Relaxed structures from a DFT study of Cl on C's site in C (Fd-3m)

They can include metastable forms and reference structures, such as a clean host or a free molecule. Learned potentials proposed many of the starting structures, and made any amorphous part.

A periodic cell (C255Cl, charge -1, net moment 2 μB), relaxed in DD-r2SCAN (17.3% exact exchange):
256
Lattice="-7.0916 7.0916 7.0916 7.0916 -7.0916 7.0916 7.0916 7.0916 -7.0916" pbc="T T T"
C 6.202 6.206 -6.203
C 7.088 5.321 -5.32
C 5.316 7.092 -5.317
C 5.316 5.316 -3.549
C 3.549 7.096 -3.545
C 7.088 7.093 -3.549
C 3.549 10.633 -3.546
C 4.43 4.428 -2.664
C 7.978 4.428 -2.666
C 2.668 6.217 -2.66
C 6.204 6.2 -2.666
C 4.434 7.979 -2.662
C 3.54 1.773 -1.774
C 10.625 1.767 -1.754
C 5.318 3.532 -1.786
C 8.868 3.542 -1.777
C 1.785 3.562 -1.756
C 3.548 5.32 -1.776
C 7.092 5.306 -1.787
C 1.775 7.1 -1.771
C 5.319 7.086 -1.781
C 3.545 8.865 -1.776
C 2.652 0.891 -0.887
C 9.733 0.89 -0.863
C 4.43 2.655 -0.89
C 7.978 2.652 -0.89
C 2.667 4.439 -0.88
C 6.203 4.407 -0.911
C 0.89 6.225 -0.873
C 4.433 6.196 -0.899
C 7.981 6.192 -0.905
C 2.657 7.98 -0.892
C 6.206 7.968 -0.899
C 4.43 9.75 -0.892
C 0.918 2.679 -0.836
C 3.541 0.004 -0.004
C 7.088 -0.001 0.003
C 10.635 -0.004 0.011
C 1.787 1.781 0.023
C 5.316 1.769 -0.003
C 8.854 1.769 0.012
C 3.548 3.542 0.002
C 7.092 3.531 -0.012
C 0.006 3.573 0.035
C 1.775 5.327 0.009
C 5.321 5.278 -0.04
C 8.867 5.311 -0.008
C 0.001 7.106 0.013
C 3.543 7.089 -0.01
C 7.098 7.065 -0.034
C 1.762 8.869 -0.011
C 5.316 8.855 -0.011
C 6.2 6.136 0.817
C 2.655 -0.881 0.884
C 6.202 -0.885 0.887
C 9.747 -0.89 0.892
C 0.886 0.891 0.891
C 4.43 0.886 0.886
C 7.971 0.885 0.893
C 11.522 0.888 0.893
C -0.885 2.669 0.9
C 2.668 2.659 0.899
C 6.204 2.652 0.882
C 9.749 2.657 0.892
C 0.89 4.445 0.906
C 4.433 4.419 0.878
C 7.981 4.413 0.874
C -0.888 6.23 0.912
C 2.661 6.206 0.888
C 0.886 7.985 0.891
C 4.434 7.963 0.867
C 2.641 9.747 0.864
C -0.889 9.753 0.889
C 0.882 11.527 0.884
C 7.098 5.284 1.746
C 5.322 6.999 1.681
C 3.543 -1.763 1.769
C 7.086 -1.774 1.781
C 10.633 -1.777 1.777
C 1.769 0.003 1.773
C 5.316 0.001 1.773
C 8.861 0 1.777
C -0.001 1.776 1.778
C 3.549 1.773 1.778
C 7.088 1.77 1.775
C 10.637 1.772 1.777
C 1.775 3.547 1.782
C 5.319 3.537 1.768
C 8.866 3.537 1.772
C -1.773 3.551 1.782
C 0.001 5.331 1.788
C 3.543 5.309 1.77
C -1.774 7.105 1.787
C 1.776 7.096 1.778
C 0 8.869 1.776
C 3.534 8.871 1.754
C -1.777 10.634 1.777
C 1.767 10.641 1.769
C 6.322 7.721 2.403
C 4.272 9.908 2.503
C 6.206 4.419 2.65
C 4.434 6.185 2.644
C 8.01 6.155 2.64
C 6.2 -2.651 2.681
C 9.744 -2.66 2.664
C 2.641 -2.636 2.664
C 0.88 -0.881 2.659
C 4.43 -0.88 2.661
C 7.978 -0.882 2.664
C 11.522 -0.888 2.66
C -0.889 0.887 2.661
C 2.659 0.888 2.66
C 6.203 0.887 2.661
C 9.75 0.887 2.661
C -2.658 2.658 2.663
C 0.885 2.66 2.663
C 4.434 2.656 2.661
C 7.977 2.656 2.659
C -0.888 4.437 2.667
C 2.657 4.427 2.662
C 9.759 4.42 2.66
C -2.662 6.209 2.665
C 0.886 6.209 2.667
C -0.889 7.984 2.666
C 2.665 7.981 2.662
C 0.886 9.752 2.659
C -0.889 11.522 2.658
C 3.534 -3.527 3.54
C 10.631 -3.547 3.547
C 1.762 -1.761 3.542
C 3.545 0.003 3.546
C 7.09 0.005 3.549
C -1.773 1.773 3.546
C 1.772 1.773 3.546
C 5.319 1.773 3.546
C 8.863 1.773 3.546
C -0.004 3.544 3.55
C 3.545 3.542 3.547
C 7.09 3.541 3.543
C -1.775 5.322 3.55
C 5.316 5.307 3.537
C 8.879 5.297 3.538
C 7.119 7.018 3.478
C -1.776 8.864 3.546
C 1.777 8.864 3.546
C 0 10.634 3.542
C 7.119 -3.472 3.614
C 5.316 -1.761 3.556
C 8.879 -1.751 3.555
C 1.762 5.307 3.55
C 0 7.095 3.55
C 3.534 7.073 3.552
C 9.744 -4.43 4.436
C 4.434 -2.64 4.448
C 2.657 -0.881 4.43
C 6.206 -0.873 4.443
C 0.885 0.886 4.429
C 4.434 0.89 4.432
C 7.977 0.89 4.433
C -0.889 2.658 4.432
C 2.659 2.658 4.432
C 6.203 2.658 4.432
C 9.75 2.659 4.431
C -2.662 4.434 4.433
C 0.88 4.426 4.434
C 4.43 4.426 4.432
C 7.978 4.428 4.428
C -0.889 6.207 4.435
C 2.641 6.182 4.429
C 6.2 6.197 4.411
C -2.665 7.98 4.431
C 0.886 7.977 4.434
C -0.889 9.745 4.426
C 2.665 9.748 4.43
C 8.01 -2.61 4.453
C 4.272 7.821 4.589
C 6.322 -4.175 4.69
C 3.543 -1.763 5.322
C 7.098 -1.738 5.346
C 1.775 -0.001 5.31
C 5.319 0.009 5.324
C -0.001 1.77 5.314
C 3.549 1.773 5.314
C 7.088 1.776 5.318
C -1.775 3.546 5.318
C 1.769 3.542 5.319
C 5.316 3.544 5.319
C 8.861 3.546 5.316
C -3.551 5.323 5.316
C -0.003 5.316 5.32
C 3.543 5.308 5.323
C 7.086 5.319 5.311
C -1.777 7.095 5.315
C 1.767 7.088 5.323
C 5.304 7.072 5.339
C 0 8.86 5.316
C 7.119 -5.251 5.393
C 5.322 -3.454 5.411
C 6.2 -6.184 6.214
C 4.434 -4.417 6.226
C 2.661 -2.661 6.204
C 4.433 -0.874 6.215
C 2.668 0.887 6.194
C 6.204 0.894 6.211
C 0.886 2.655 6.201
C 4.43 2.659 6.207
C 7.971 2.66 6.2
C -4.437 4.435 6.2
C -0.89 4.432 6.204
C 2.655 4.427 6.209
C 6.202 4.431 6.205
C -2.662 6.213 6.198
C 0.882 6.202 6.209
C 4.437 6.181 6.23
C 7.969 6.211 6.199
C -0.889 7.976 6.204
C 6.2 -2.59 6.275
C 7.086 -7.084 7.091
C 5.316 -5.309 7.104
C 3.543 -3.543 7.102
C 5.321 -1.732 7.133
C 3.548 0.004 7.09
C 1.787 1.764 7.07
C 5.316 1.777 7.095
C -3.549 3.55 7.082
C -0.006 3.538 7.093
C 3.541 3.542 7.097
C 7.088 3.547 7.09
C -5.324 5.323 7.088
C -1.777 5.332 7.079
C 1.767 5.314 7.096
C 5.315 5.305 7.105
C 0.918 0.866 7.929
C 4.433 -2.65 7.991
C 2.667 -0.893 7.972
C 4.43 0.891 7.983
C -0.892 2.638 7.97
C 2.652 2.655 7.98
C 0.877 4.426 7.985
C 4.429 4.424 7.986
C -2.654 4.456 7.954
C 1.785 -0.016 8.849
C 0.027 1.705 8.791
C -1.788 3.565 8.846
C 3.548 -1.775 8.869
C 3.54 1.773 8.866
C 1.756 3.538 8.873
C 2.652 0.884 9.749
C 0.859 2.642 9.769
C 4.427 2.658 9.753
C 3.54 0.001 10.638
Cl -1.36 1.773 10.638
C 1.759 1.773 10.638
C 2.653 -0.885 11.52
C 0.859 0.904 11.507
C 1.756 0.008 12.403

A periodic cell (C255Cl, charge +1, net moment 2 μB), relaxed in r2SCAN:
256
Lattice="-7.1201 7.1201 7.1201 7.1201 -7.1201 7.1201 7.1201 7.1201 -7.1201" pbc="T T T"
C 6.23 6.229 -6.227
C 7.119 5.34 -5.337
C 5.341 7.121 -5.339
C 4.453 6.234 -4.451
C 6.229 4.45 -4.45
C 6.229 8.009 -4.45
C 7.117 3.56 -3.56
C 5.339 5.34 -3.562
C 7.117 7.121 -3.56
C 2.672 2.67 -2.669
C 9.777 2.68 -2.667
C 4.449 4.446 -2.675
C 8.005 4.453 -2.67
C 6.228 6.229 -2.672
C 4.449 8.009 -2.673
C 2.673 9.785 -2.67
C 3.564 1.776 -1.777
C 10.666 1.791 -1.766
C 5.339 3.549 -1.791
C 8.892 3.565 -1.776
C 3.554 5.335 -1.79
C 7.115 5.338 -1.782
C 5.335 7.116 -1.787
C 3.557 8.896 -1.784
C 1.784 10.669 -1.774
C 2.689 0.887 -0.869
C 6.23 0.891 -0.891
C 9.786 0.892 -0.886
C 0.89 2.67 -0.887
C 4.449 2.665 -0.894
C 8.007 2.67 -0.889
C 2.665 4.446 -0.893
C 6.226 4.43 -0.909
C 4.439 6.22 -0.909
C 8.005 6.231 -0.888
C 2.648 8.007 -0.91
C 6.226 8.01 -0.896
C 0.888 9.785 -0.886
C 4.448 9.79 -0.892
C 0.899 13.34 -0.87
C 0.003 -0.004 0.008
C 3.57 0.001 0.012
C 7.121 0.004 -0.002
C 10.683 0.003 -0.001
C 1.781 1.776 0.005
C 5.34 1.778 0
C 8.898 1.781 0.002
C 3.554 3.549 -0.005
C -0.004 3.561 0.004
C 7.117 3.555 -0.002
C 1.768 5.335 -0.005
C 5.334 5.3 -0.037
C 8.894 5.342 0.005
C 3.518 7.116 -0.04
C 7.105 7.122 -0.002
C 1.774 8.896 -0.002
C 5.339 8.895 -0.009
C -0.001 10.669 0.012
C 4.405 7.985 0.847
C 2.672 -0.888 0.896
C 6.231 -0.883 0.889
C 9.794 -0.884 0.888
C 0.889 0.889 0.894
C 4.454 0.89 0.896
C 8.01 0.892 0.89
C 11.57 0.891 0.891
C -0.892 2.67 0.893
C 2.665 2.665 0.891
C 6.229 2.666 0.889
C 9.788 2.67 0.892
C 0.883 4.446 0.89
C 4.44 4.429 0.881
C 8.007 4.447 0.892
C -0.893 6.234 0.894
C 2.649 6.22 0.881
C 6.208 6.187 0.855
C 0.885 8.009 0.89
C -0.891 9.785 0.896
C 2.666 9.79 0.889
C 0.889 11.566 0.896
C 5.11 6.887 1.552
C 3.556 -1.772 1.784
C 7.122 -1.767 1.777
C 10.688 -1.771 1.779
C 1.778 0.001 1.784
C 5.341 0.004 1.783
C 8.901 0.004 1.778
C -0.003 1.778 1.782
C 3.558 1.778 1.782
C 7.119 1.779 1.78
C 10.681 1.78 1.781
C 1.768 3.549 1.78
C -1.781 3.56 1.782
C 5.336 3.551 1.778
C 8.901 3.555 1.782
C -0.004 5.34 1.781
C 3.521 5.3 1.776
C 7.113 5.33 1.786
C -1.781 7.121 1.783
C 1.772 7.116 1.776
C -0.003 8.898 1.783
C 3.549 8.895 1.78
C -1.78 10.68 1.781
C 1.775 10.681 1.783
C 4.413 6.187 2.649
C 2.654 -2.653 2.672
C 9.804 -2.653 2.669
C 6.229 -2.65 2.67
C 0.885 -0.886 2.672
C 4.447 -0.883 2.672
C 8.01 -0.883 2.669
C 2.668 0.891 2.672
C 6.229 0.891 2.67
C 9.79 0.891 2.669
C -2.666 2.665 2.671
C 0.883 2.665 2.67
C 4.448 2.666 2.671
C 8.01 2.666 2.67
C -0.891 4.45 2.67
C 2.65 4.43 2.668
C 6.229 4.44 2.67
C 9.808 4.43 2.673
C -2.669 6.229 2.672
C 0.886 6.229 2.669
C 8.045 6.187 2.691
C -0.891 8.009 2.67
C 2.662 8.01 2.668
C -2.669 9.79 2.67
C 0.887 9.79 2.671
C 3.556 7.122 3.547
C 3.529 -3.524 3.566
C 7.121 -3.532 3.563
C 1.77 -1.771 3.562
C 5.335 -1.767 3.564
C 8.901 -1.772 3.557
C 3.556 0.004 3.563
C 7.117 0.004 3.558
C 10.679 0.001 3.557
C -1.779 1.778 3.559
C 1.777 1.78 3.56
C 5.338 1.779 3.561
C 8.899 1.778 3.559
C -3.55 3.549 3.561
C -0.002 3.56 3.559
C 3.557 3.555 3.559
C 7.122 3.551 3.563
C -1.779 5.34 3.56
C 1.776 5.338 3.556
C 5.345 5.33 3.555
C 8.937 5.3 3.565
C -3.554 7.116 3.565
C -0.002 7.121 3.558
C -1.78 8.898 3.558
C 1.774 8.902 3.561
C -3.558 10.681 3.558
C 7.348 6.886 3.789
C 9.786 -0.888 4.445
C 0.887 0.891 4.45
C 8.004 0.89 4.445
C -0.891 2.67 4.448
C 2.669 2.67 4.449
C 4.451 4.447 4.449
C 0.889 4.453 4.447
C -0.89 6.234 4.447
C 2.671 6.231 4.447
C 0.888 8.011 4.449
C -0.892 9.785 4.445
C 6.225 -4.396 4.494
C 8.012 -2.658 4.453
C 4.441 -2.649 4.459
C 2.664 -0.884 4.453
C 6.227 -0.883 4.452
C 4.448 0.892 4.451
C 6.229 2.666 4.452
C -2.666 4.446 4.451
C 8.018 4.429 4.46
C -4.431 6.22 4.46
C 6.25 6.187 4.486
C -2.668 8.009 4.451
C 4.433 8.016 4.466
C 8.898 -3.561 5.339
C 3.552 -1.769 5.347
C 7.116 -1.772 5.343
C 1.775 0.003 5.342
C 5.337 0.004 5.343
C 8.887 0.001 5.329
C -0.001 1.782 5.336
C 3.56 1.781 5.339
C 7.118 1.778 5.341
C -1.778 3.561 5.337
C 1.783 3.565 5.334
C 5.341 3.555 5.343
C -3.55 5.335 5.346
C 0 5.349 5.332
C 3.563 5.342 5.336
C -1.778 7.121 5.34
C 1.78 7.123 5.337
C 5.352 7.122 5.343
C -0.001 8.9 5.339
C 7.119 -5.345 5.35
C 5.333 -3.524 5.371
C 7.123 5.3 5.378
C -5.3 7.116 5.381
C 6.232 -6.23 6.237
C 4.446 -4.44 6.242
C 2.665 -2.665 6.234
C 6.227 -2.653 6.245
C 4.446 -0.884 6.235
C 8.003 -0.888 6.228
C 2.672 0.892 6.227
C 6.227 0.891 6.232
C 0.892 2.68 6.219
C 4.45 2.67 6.23
C -4.448 4.446 6.234
C 6.232 4.43 6.25
C -0.889 4.467 6.216
C 2.673 4.455 6.227
C -2.666 6.232 6.233
C 0.891 6.236 6.226
C 4.453 6.231 6.229
C 5.339 -5.338 7.125
C 3.555 -3.555 7.127
C 5.337 -1.771 7.129
C 3.558 0.003 7.124
C 7.116 0.001 7.121
C 1.792 1.791 7.107
C 5.339 1.78 7.122
C -3.56 3.559 7.122
C 0.005 3.596 7.09
C 3.565 3.565 7.117
C -5.336 5.335 7.131
C -1.778 5.348 7.118
C 5.343 5.338 7.123
C 1.785 5.351 7.114
C 4.449 -2.667 8.014
C 2.667 -0.889 8.014
C 0.904 0.896 7.995
C 4.45 0.891 8.012
C -0.888 2.724 7.967
C 2.68 2.68 8.008
C -2.674 4.462 8.008
C 0.897 4.471 8.002
C 4.452 4.453 8.011
C 0.111 1.948 8.788
C 3.562 -1.782 8.905
C 1.782 0.002 8.914
C 3.563 1.782 8.9
C -1.783 3.588 8.898
C 1.809 3.596 8.895
C 2.676 0.89 9.793
Cl -0.89 1.029 9.791
C -2.715 2.724 9.794
C 0.933 2.724 9.787
C 1.789 1.775 10.681
C -1.894 1.948 10.793
C 0.933 0.865 11.614

A periodic cell (C255Cl, net moment 3 μB), relaxed in r2SCAN:
256
Lattice="-7.1201 7.1201 7.1201 7.1201 -7.1201 7.1201 7.1201 7.1201 -7.1201" pbc="T T T"
C 6.226 6.229 -6.227
C 7.115 5.343 -5.34
C 5.338 7.12 -5.337
C 6.227 4.449 -4.45
C 4.449 6.229 -4.448
C 6.227 8.011 -4.448
C 3.56 3.56 -3.559
C 5.339 5.339 -3.561
C 3.563 7.124 -3.559
C 7.115 7.123 -3.562
C 2.672 2.673 -2.666
C 4.45 4.449 -2.671
C 8.007 4.449 -2.674
C 2.679 6.241 -2.669
C 6.229 6.228 -2.674
C 4.451 8.012 -2.672
C 3.56 1.781 -1.78
C 10.652 1.766 -1.753
C 1.797 3.572 -1.767
C 5.34 3.553 -1.787
C 8.9 3.557 -1.783
C 3.564 5.343 -1.781
C 7.12 5.333 -1.788
C 1.782 7.127 -1.779
C 5.34 7.118 -1.785
C 3.559 8.901 -1.783
C 2.669 0.894 -0.889
C 6.227 0.89 -0.89
C 9.761 0.89 -0.859
C 4.45 2.668 -0.891
C 8.007 2.665 -0.89
C 6.229 4.435 -0.904
C 9.791 4.447 -0.892
C 2.679 4.456 -0.883
C 0.894 6.244 -0.881
C 4.452 6.227 -0.896
C 8.014 6.221 -0.903
C 2.667 8.013 -0.894
C 6.231 8.005 -0.899
C 4.446 9.792 -0.897
C 0.925 2.682 -0.848
C 3.557 0.004 -0.004
C 7.115 -0.001 0.004
C 10.673 -0.007 0.015
C 1.796 1.785 0.02
C 5.339 1.779 -0.001
C 8.884 1.776 0.016
C 0.008 3.576 0.025
C 3.564 3.559 0.004
C 7.12 3.551 -0.007
C 10.679 3.56 0.005
C 1.783 5.346 0.006
C 5.342 5.316 -0.024
C 8.903 5.334 -0.006
C 0 7.129 0.007
C 3.559 7.12 -0.004
C 7.128 7.104 -0.024
C 1.764 8.904 -0.015
C 5.338 8.896 -0.01
C 6.232 6.184 0.844
C 2.664 -0.882 0.886
C 6.226 -0.887 0.89
C 9.784 -0.894 0.899
C 0.89 0.894 0.895
C 4.449 0.891 0.89
C 8 0.889 0.899
C 11.566 0.888 0.898
C -0.889 2.675 0.9
C 2.679 2.67 0.901
C 6.229 2.666 0.889
C 9.787 2.667 0.895
C 4.452 4.443 0.887
C 8.014 4.436 0.882
C 0.894 4.459 0.904
C -0.891 6.245 0.905
C 2.671 6.233 0.893
C 0.887 8.015 0.891
C 4.451 8.008 0.877
C 2.641 9.79 0.86
C 0.882 11.574 0.886
C 5.346 7.059 1.72
C 3.553 -1.765 1.773
C 7.116 -1.779 1.784
C 10.677 -1.784 1.785
C 1.776 0.004 1.78
C 5.338 0.002 1.78
C 8.896 0 1.785
C -0.001 1.782 1.784
C 3.563 1.781 1.785
C 7.115 1.778 1.784
C 10.679 1.779 1.784
C -1.78 3.562 1.786
C 1.782 3.561 1.787
C 5.34 3.555 1.778
C 8.902 3.553 1.78
C 0 5.347 1.789
C 3.559 5.335 1.781
C 7.128 5.315 1.765
C -1.78 7.127 1.787
C 1.78 7.123 1.784
C -0.002 8.902 1.781
C 3.532 8.914 1.754
C -1.783 10.676 1.785
C 1.766 10.687 1.774
C 6.376 7.8 2.461
C 4.254 9.98 2.48
C 6.224 -2.661 2.682
C 9.789 -2.67 2.675
C 2.641 -2.64 2.671
C 0.88 -0.882 2.67
C 4.446 -0.883 2.669
C 8.01 -0.886 2.674
C 2.669 0.892 2.671
C 6.227 0.891 2.672
C 9.789 0.89 2.672
C -2.669 2.668 2.673
C 0.889 2.67 2.673
C 4.451 2.668 2.672
C 8.009 2.667 2.67
C 2.667 4.446 2.674
C 6.231 4.44 2.665
C 9.799 4.439 2.67
C -0.891 4.452 2.674
C -2.67 6.231 2.672
C 0.887 6.231 2.675
C 4.451 6.217 2.668
C 8.045 6.188 2.659
C -0.892 8.013 2.674
C 2.668 8.014 2.675
C -2.671 9.788 2.672
C 0.885 9.792 2.668
C 3.532 -3.533 3.547
C 7.158 7.06 3.522
C 7.158 -3.5 3.599
C 1.764 -1.765 3.557
C 5.338 -1.77 3.564
C 8.916 -1.761 3.566
C 3.559 0.003 3.559
C 7.119 0.004 3.562
C -1.781 1.78 3.56
C 1.779 1.78 3.56
C 5.339 1.78 3.56
C 8.899 1.78 3.56
C -3.557 3.556 3.56
C -0.005 3.557 3.563
C 3.559 3.557 3.561
C 7.119 3.556 3.559
C -1.781 5.341 3.562
C 1.764 5.325 3.564
C 5.338 5.33 3.557
C 8.916 5.321 3.555
C -3.561 7.12 3.559
C -0.002 7.121 3.563
C 3.532 7.093 3.574
C -1.782 8.9 3.56
C 1.777 8.9 3.56
C -0.002 10.679 3.558
C 2.667 -0.886 4.447
C 0.889 0.89 4.448
C 4.451 0.892 4.449
C -0.893 2.669 4.449
C 6.227 2.669 4.449
C 9.789 2.67 4.449
C 8.01 4.446 4.447
C -2.671 4.451 4.449
C 6.224 6.221 4.439
C -2.671 8.012 4.449
C -0.892 9.787 4.447
C 2.668 9.786 4.446
C 4.451 -2.657 4.453
C 8.045 -2.628 4.462
C 6.231 -0.88 4.456
C 8.009 0.893 4.45
C 2.669 2.668 4.45
C 0.88 4.442 4.451
C 4.446 4.443 4.452
C -0.893 6.231 4.451
C 2.641 6.2 4.45
C 0.885 8.008 4.452
C 4.254 7.82 4.641
C 6.375 -4.241 4.66
C 3.558 -1.775 5.34
C 1.782 -0.001 5.334
C 5.34 0.005 5.343
C -0.001 1.778 5.337
C 3.563 1.779 5.336
C 7.115 1.782 5.337
C -1.782 3.56 5.338
C 1.776 3.556 5.341
C 5.338 3.557 5.341
C 8.896 3.56 5.336
C -3.563 5.344 5.336
C -0.005 5.337 5.341
C 3.553 5.325 5.347
C 7.116 5.339 5.337
C -1.783 7.124 5.336
C 1.766 7.113 5.347
C -0.002 8.898 5.34
C 7.158 -5.301 5.401
C 5.346 -3.499 5.401
C 7.128 -1.755 5.356
C 5.317 7.089 5.372
C 6.224 -6.219 6.24
C 4.451 -4.448 6.244
C 4.452 -0.883 6.234
C 2.679 0.89 6.22
C 6.229 0.894 6.232
C 0.89 2.666 6.226
C 4.449 2.668 6.231
C 8 2.67 6.222
C 2.664 4.442 6.235
C 6.226 4.447 6.231
C -4.456 4.454 6.222
C -0.894 4.451 6.227
C -2.672 6.24 6.221
C 0.882 6.226 6.235
C 8.004 6.234 6.226
C 6.232 -2.624 6.277
C 4.45 6.198 6.263
C 7.116 -7.116 7.121
C 5.338 -5.336 7.13
C 5.342 -1.756 7.145
C 3.564 0.001 7.117
C 1.796 1.775 7.101
C 5.339 1.781 7.122
C -3.567 3.567 7.105
C -0.004 3.556 7.12
C 3.557 3.555 7.125
C 7.115 3.56 7.117
C -5.345 5.344 7.116
C 1.775 5.336 7.125
C 5.336 5.323 7.137
C -1.784 5.357 7.104
C 4.452 -2.667 8.017
C 2.679 -0.896 8.004
C 0.925 0.878 7.968
C 4.45 0.892 8.012
C -0.896 2.659 8.001
C 2.669 2.666 8.01
C 6.227 2.67 8.011
C 0.883 4.446 8.015
C 4.448 4.44 8.02
C -2.671 4.482 7.978
C 0.038 1.741 8.841
C 3.564 -1.783 8.901
C 1.797 -0.012 8.888
C 3.56 1.779 8.901
C -1.803 3.591 8.869
C 1.774 3.556 8.904
C 2.672 0.887 9.787
C 0.887 2.66 9.8
Cl -1.507 1.78 10.681
C 1.781 1.78 10.681
C 2.669 -0.89 11.566
C 0.887 0.9 11.561
C 1.774 0.004 12.457
